Relaxed crystal structures

Mo2SiS6 (Aem2), relaxed in r2SCAN+rVV10:
{"group": "Aem2", "cell": {"a": 6.323, "b": 23.535, "c": 5.512}, "sites": [["Mo", "4c", 0.1253, 0.25, 0], ["Mo", "4c", 0.6252, 0.25, -0.0006], ["S", "8d", 0.1247, 0.1839, 0.3334], ["S", "8d", 0.6245, 0.1839, 0.332], ["S", "8d", 0.1853, 0.0479, 0.0321], ["Si", "4a", 0, 0, 0.282]]}

Mo3B2S9 (P-62m), relaxed in r2SCAN+rVV10:
{"group": "P-62m", "cell": {"a": 5.478, "c": 9.772}, "sites": [["Mo", "3f", 0.3324, 0, 0], ["S", "2e", 0, 0, 0.1602], ["S", "4h", "1/3", "2/3", 0.1592], ["B", "2d", "1/3", "2/3", 0.5], ["S", "3g", 0.3329, 0, 0.5]]}

MoBS3 (P-3m1), relaxed in r2SCAN+rVV10:
{"group": "P-3m1", "cell": {"a": 3.129, "c": 19.205}, "sites": [["B", "2c", 0, 0, 0.0441], ["S", "2d", "1/3", "2/3", 0.0867], ["S", "2d", "2/3", "1/3", 0.2554], ["Mo", "2d", "1/3", "2/3", 0.3371], ["S", "2d", "2/3", "1/3", 0.4189]]}

Mo2SiS6 (Cmm2), relaxed in r2SCAN+rVV10:
{"group": "Cmm2", "cell": {"a": 6.096, "b": 23.663, "c": 5.54}, "sites": [["Mo", "2a", 0, 0, 0], ["Mo", "2b", 0, 0.5, 0.0012], ["Mo", "4d", 0.2499, 0, 0.5008], ["S", "4e", 0, 0.0664, 0.3304], ["S", "4e", 0, 0.4335, 0.3327], ["S", "8f", 0.2503, 0.0664, 0.8317], ["Si", "4c", 0.25, 0.25, 0.8295], ["S", "4e", 0, 0.2967, 0.0301], ["S", "4e", 0, 0.2033, 0.6287]]}

Mo2SiSe2S4 (Cmm2), relaxed in r2SCAN+rVV10:
{"group": "Cmm2", "cell": {"a": 6.214, "b": 24.409, "c": 5.516}, "sites": [["Mo", "2a", 0, 0, -0.0013], ["Mo", "2b", 0, 0.5, 0], ["Mo", "4d", 0.2499, 0, 0.4999], ["S", "4e", 0, 0.064, 0.3304], ["S", "4e", 0, 0.4359, 0.3328], ["S", "8f", 0.2503, 0.0641, 0.8318], ["Si", "4c", 0.25, 0.25, 0.8299], ["Se", "4e", 0, 0.3011, 0.0414], ["Se", "4e", 0, 0.1989, 0.6181]]}
